Relaxed structures: P-62m Yb3Si5(10-10) on P-31m InSiTe3(0001)

3 cells of Yb3Si5(10-10) on 2 of InSiTe3(0001), with [1-210] along [11-20]; the film is strained by +3.3% and −2.6% in the plane and +0.4% along its normal. The learned potential PET-MAD placed the film on the substrate, for up to three pairs of terminations. DFT then relaxed up to 6 Å on each side of the interface, with the rest of the substrate held and the rest of the film rigid, and the same atoms of each slab alone.

The interface (16 In, 46 Si, 48 Te and 18 Yb atoms), relaxed in r2SCAN+rVV10:
128
Lattice="7.0799 0 0 0 12.2628 0 0 0 51.2" pbc="T T F"
Te 1.199 2.07 6.533
Te 4.736 4.049 6.53
Te 1.137 6.126 6.532
Te 4.739 8.202 6.533
Te 1.196 10.18 6.53
Te 4.677 12.258 6.532
Si 3.537 6.126 7.271
Si 7.077 12.258 7.271
In 3.541 2.046 8.421
In 0.002 4.087 8.421
In 0.001 8.178 8.421
In 3.542 10.218 8.421
Si 0 0 9.57
Si 3.54 6.132 9.57
Te 2.398 0 10.311
Te 5.881 2.077 10.311
Te 2.341 4.055 10.311
Te 5.938 6.131 10.311
Te 2.341 8.208 10.311
Te 5.881 10.186 10.311
Te 4.682 0 13.721
Te 1.199 2.077 13.721
Te 4.739 4.055 13.721
Te 1.142 6.131 13.721
Te 4.739 8.208 13.721
Te 1.199 10.186 13.721
Si 0 0 14.463
Si 3.54 6.131 14.463
In 3.54 2.044 15.619
In 0 4.088 15.619
In 0 8.175 15.619
In 3.54 10.219 15.619
Si 0 0 16.775
Si 3.54 6.131 16.775
Te 2.398 0 17.517
Te 5.881 2.077 17.517
Te 2.341 4.055 17.517
Te 5.938 6.131 17.517
Te 2.341 8.208 17.517
Te 5.881 10.186 17.517
Te 4.682 0 20.927
Te 1.199 2.077 20.927
Te 4.739 4.055 20.927
Te 1.142 6.131 20.927
Te 4.739 8.208 20.927
Te 1.199 10.186 20.927
Si 0 0 21.669
Si 3.54 6.131 21.669
In 3.54 2.044 22.825
In 0 4.088 22.825
In 0 8.175 22.825
In 3.54 10.219 22.825
Si 0 0 23.981
Si 3.54 6.131 23.981
Te 2.398 0 24.723
Te 5.881 2.077 24.723
Te 2.341 4.055 24.723
Te 5.938 6.131 24.723
Te 2.341 8.208 24.723
Te 5.881 10.186 24.723
Te 4.712 0.013 28.048
Te 1.157 2.073 28.016
Te 1.158 10.225 28.019
Te 1.228 6.148 28.118
Te 4.773 4.139 28.181
Te 4.774 8.153 28.178
Si -0.001 0.018 28.855
Si 3.561 6.148 29.054
In 3.499 2.069 29.858
In 3.5 10.222 29.863
In 0.114 4.115 29.965
In 0.112 8.183 29.967
Si 0.09 0.02 31.18
Si 3.514 6.15 31.394
Te 2.543 0.019 31.815
Te 5.899 2.053 32.013
Te 5.9 10.253 32.017
Te 2.365 4.007 32.086
Te 2.368 8.291 32.096
Te 5.936 6.153 32.158
Yb 6.24 0.027 34.444
Yb 0 4.057 34.406
Yb 7.075 8.263 34.408
Si 1.864 1.255 34.514
Si 1.864 11.056 34.517
Si 2.132 6.16 34.598
Si 5.645 6.163 36.292
Si 5.588 2.104 36.391
Yb 3.263 4.108 36.426
Yb 3.262 8.22 36.425
Si 5.587 10.219 36.393
Si 0.922 2.122 36.505
Si 0.931 6.166 36.541
Si 0.92 10.2 36.51
Yb 3.241 0.03 36.73
Yb 6.743 0.032 38.333
Yb 6.77 4.12 38.335
Si 4.443 6.164 38.347
Yb 6.769 8.206 38.337
Si 4.396 2.13 38.407
Si 4.395 10.197 38.409
Si 1.969 2.112 38.632
Si 2.032 6.163 38.61
Si 1.967 10.214 38.635
Yb 3.338 0.031 40.325
Si 5.769 2.076 40.316
Yb 3.338 4.119 40.325
Si 5.769 6.163 40.316
Yb 3.338 8.206 40.325
Si 5.769 10.251 40.316
Yb 7.008 0.032 42.284
Si 2.225 2.076 42.342
Yb 7.008 4.119 42.284
Si 2.225 6.163 42.342
Yb 7.008 8.207 42.284
Si 2.225 10.251 42.342
Si 4.592 2.081 42.357
Si 4.592 6.168 42.357
Si 4.592 10.256 42.357
Yb 3.444 0.031 44.441
Si 1.104 2.08 44.41
Si 5.827 2.076 44.362
Yb 3.444 4.119 44.441
Si 1.104 6.168 44.41
Si 5.827 6.164 44.362
Yb 3.444 8.207 44.441
Si 1.104 10.255 44.41
Si 5.827 10.251 44.362

The strained slab of P-62m Yb3Si5(10-10) alone (30 Si and 18 Yb atoms), relaxed in r2SCAN+rVV10:
48
Lattice="7.0799 0 0 0 12.2628 0 0 0 24" pbc="T T F"
Si 1.748 1.399 7.067
Si 1.96 6.167 7.119
Si 1.748 10.936 7.068
Yb 6.305 0.036 7.275
Yb 7.016 4.053 7.258
Yb 7.016 8.282 7.258
Si 5.582 6.167 8.946
Si 0.859 2.083 9.142
Si 5.506 2.122 9.056
Yb 3.157 4.112 9.061
Yb 3.157 8.224 9.061
Si 5.506 10.213 9.056
Si 0.859 10.252 9.142
Si 0.888 6.168 9.161
Yb 3.127 0.037 9.288
Yb 6.617 0.037 11.031
Yb 6.683 4.122 11.002
Si 4.338 6.169 11.002
Yb 6.683 8.214 11.002
Si 4.281 2.113 11.066
Si 4.282 10.224 11.066
Si 1.943 6.168 11.239
Si 1.881 2.074 11.266
Si 1.881 10.262 11.267
Yb 3.195 0.036 13.005
Si 5.625 2.081 12.996
Yb 3.195 4.124 13.005
Si 5.625 6.168 12.996
Yb 3.195 8.211 13.005
Si 5.625 10.256 12.996
Yb 6.864 0.037 14.964
Si 2.081 2.08 15.022
Si 4.449 2.086 15.037
Yb 6.864 4.124 14.964
Si 2.081 6.168 15.022
Si 4.449 6.173 15.037
Yb 6.864 8.212 14.964
Si 2.081 10.256 15.022
Si 4.449 10.261 15.037
Si 5.683 2.081 17.043
Si 5.683 6.169 17.043
Si 5.683 10.256 17.043
Yb 3.301 0.036 17.122
Si 0.961 2.085 17.09
Yb 3.301 4.124 17.122
Si 0.961 6.173 17.09
Yb 3.301 8.211 17.122
Si 0.961 10.26 17.09

The interface (16 In, 46 Si, 48 Te and 18 Yb atoms), relaxed in r2SCAN+rVV10:
128
Lattice="7.0799 0 0 0 12.2628 0 0 0 51.84" pbc="T T F"
Te 1.199 2.07 6.518
Te 4.736 4.049 6.515
Te 1.137 6.126 6.517
Te 4.739 8.202 6.518
Te 1.196 10.18 6.515
Te 4.677 12.258 6.517
Si 3.537 6.126 7.256
Si 7.077 12.258 7.256
In 3.541 2.046 8.406
In 0.002 4.087 8.406
In 0.001 8.178 8.406
In 3.542 10.218 8.406
Si 0 0 9.555
Si 3.54 6.132 9.555
Te 2.398 0 10.295
Te 5.881 2.077 10.295
Te 2.341 4.055 10.295
Te 5.938 6.131 10.295
Te 2.341 8.208 10.295
Te 5.881 10.186 10.295
Te 4.682 0 13.706
Te 1.199 2.077 13.706
Te 4.739 4.055 13.706
Te 1.142 6.131 13.706
Te 4.739 8.208 13.706
Te 1.199 10.186 13.706
Si 0 0 14.448
Si 3.54 6.131 14.448
In 3.54 2.044 15.604
In 0 4.088 15.604
In 0 8.175 15.604
In 3.54 10.219 15.604
Si 0 0 16.759
Si 3.54 6.131 16.759
Te 2.398 0 17.502
Te 5.881 2.077 17.502
Te 2.341 4.055 17.502
Te 5.938 6.131 17.502
Te 2.341 8.208 17.502
Te 5.881 10.186 17.502
Te 4.682 0 20.912
Te 1.199 2.077 20.912
Te 4.739 4.055 20.912
Te 1.142 6.131 20.912
Te 4.739 8.208 20.912
Te 1.199 10.186 20.912
Si 0 0 21.654
Si 3.54 6.131 21.654
In 3.54 2.044 22.81
In 0 4.088 22.81
In 0 8.175 22.81
In 3.54 10.219 22.81
Si 0 0 23.966
Si 3.54 6.131 23.966
Te 2.398 0 24.708
Te 5.881 2.077 24.708
Te 2.341 4.055 24.708
Te 5.938 6.131 24.708
Te 2.341 8.208 24.708
Te 5.881 10.186 24.708
Te 4.72 0.004 28.094
Te 1.25 2.066 28.14
Te 4.716 4.074 28.077
Te 1.153 6.134 28.113
Te 4.714 8.197 28.082
Te 1.247 10.201 28.141
Si 0.031 0.003 28.878
Si 3.542 6.134 28.887
In 3.615 2.04 30
In 7.048 4.09 29.951
In 7.047 8.179 29.955
In 3.611 10.234 30.004
Si 7.078 0.005 31.192
Si 3.59 6.133 31.199
Te 5.907 2.102 31.906
Te 2.369 4.07 31.936
Te 6.001 6.135 31.901
Te 2.367 8.192 31.942
Te 5.904 10.172 31.907
Te 2.394 0.001 31.965
Si 4.787 1.981 35.101
Yb 2.416 4.032 35.134
Si 4.803 6.08 35.078
Yb 2.416 8.134 35.135
Si 4.786 10.181 35.103
Yb 2.416 12.214 35.147
Si 0.119 1.985 35.151
Si 0.136 6.081 35.17
Si 0.118 10.179 35.152
Yb 5.95 4.033 37.028
Yb 5.949 8.128 37.028
Yb 5.949 12.213 37.039
Si 3.591 1.995 37.105
Si 3.599 6.081 37.09
Si 3.591 10.168 37.106
Si 1.187 1.994 37.281
Si 1.197 6.08 37.293
Si 1.186 10.168 37.283
Si 4.891 1.994 39.056
Yb 2.524 4.037 39.093
Si 4.893 6.081 39.05
Yb 2.524 8.123 39.093
Si 4.891 10.168 39.057
Yb 2.52 12.212 39.098
Si 1.309 1.985 40.949
Yb 6.067 4.04 40.942
Si 1.309 6.072 40.949
Yb 6.067 8.128 40.942
Si 1.309 10.16 40.949
Yb 6.067 12.216 40.942
Si 3.649 1.996 41.039
Si 3.649 6.084 41.039
Si 3.649 10.171 41.039
Si 0.205 1.998 43.019
Si 4.916 1.992 43.028
Si 0.205 6.086 43.019
Si 4.916 6.079 43.028
Si 0.205 10.173 43.019
Si 4.916 10.167 43.028
Yb 2.532 4.034 43.18
Yb 2.532 8.122 43.18
Yb 2.532 12.209 43.18
Yb 6.071 4.036 44.955
Yb 6.071 8.124 44.955
Yb 6.071 12.211 44.955
Si 1.154 1.99 45.1
Si 1.154 6.078 45.1
Si 1.154 10.165 45.1

The strained slab of P-62m Yb3Si5(10-10) alone (30 Si and 18 Yb atoms), relaxed in r2SCAN+rVV10:
48
Lattice="7.0799 0 0 0 12.2628 0 0 0 24" pbc="T T F"
Si 0.121 1.996 7.112
Si 4.796 1.996 7.081
Si 0.121 6.083 7.112
Si 4.796 6.084 7.081
Si 0.121 10.171 7.112
Si 4.796 10.172 7.081
Yb 2.397 4.041 7.2
Yb 2.397 8.128 7.2
Yb 2.397 12.216 7.2
Si 3.594 1.997 9.088
Yb 5.957 4.04 9.052
Si 3.594 6.085 9.088
Yb 5.957 8.128 9.051
Si 3.594 10.172 9.088
Yb 5.957 12.215 9.051
Si 1.192 1.997 9.251
Si 1.192 6.084 9.251
Si 1.192 10.172 9.251
Si 4.861 1.998 11.062
Yb 2.487 4.04 11.093
Si 4.861 6.085 11.062
Yb 2.487 8.128 11.093
Si 4.861 10.173 11.062
Yb 2.487 12.216 11.093
Si 1.264 1.989 12.957
Si 3.603 2.001 13.047
Yb 6.021 4.045 12.95
Si 1.264 6.077 12.957
Si 3.603 6.089 13.047
Yb 6.021 8.133 12.95
Si 1.264 10.165 12.957
Si 3.603 10.176 13.047
Yb 6.021 12.22 12.95
Si 0.159 2.003 15.027
Si 4.871 1.996 15.036
Si 0.159 6.09 15.027
Si 4.871 6.084 15.036
Si 0.159 10.178 15.027
Si 4.871 10.172 15.036
Yb 2.486 4.039 15.188
Yb 2.486 8.126 15.188
Yb 2.486 12.214 15.188
Yb 6.026 4.041 16.963
Yb 6.026 8.128 16.963
Yb 6.026 12.216 16.963
Si 1.109 1.995 17.108
Si 1.109 6.083 17.108
Si 1.109 10.17 17.108
